Relaxed crystal structures

Sb2O(SO4)(TeO3) (P-1), relaxed in r2SCAN:
{"group": "P-1", "cell": {"a": 5.631, "b": 7.328, "c": 9.638, "alpha": 96.9, "beta": 90.74, "gamma": 110.42}, "sites": [["Sb", "2i", 0.1509, 0.1256, 0.1936], ["Sb", "2i", 0.1514, 0.8353, 0.5015], ["Te", "2i", 0.2194, 0.5348, 0.7677], ["S", "2i", 0.3991, 0.7492, 0.1104], ["O", "2i", 0.0555, 0.0337, 0.3819], ["O", "2i", 0.0593, 0.7039, 0.7036], ["O", "2i", 0.1468, 0.3818, 0.5853], ["O", "2i", 0.276, 0.861, 0.2103], ["O", "2i", 0.2671, 0.5385, 0.1165], ["O", "2i", 0.3312, 0.1895, 0.8469], ["O", "2i", 0.3629, 0.7954, 0.9666], ["O", "2i", 0.4685, 0.3117, 0.2973]]}

MgSb2O6 (P-31m), relaxed in r2SCAN:
{"group": "P-31m", "cell": {"a": 5.175, "c": 4.531}, "sites": [["Mg", "1a", 0, 0, 0], ["Sb", "2d", "1/3", "2/3", 0.5], ["O", "6k", 0.3509, 0, 0.2647]]}
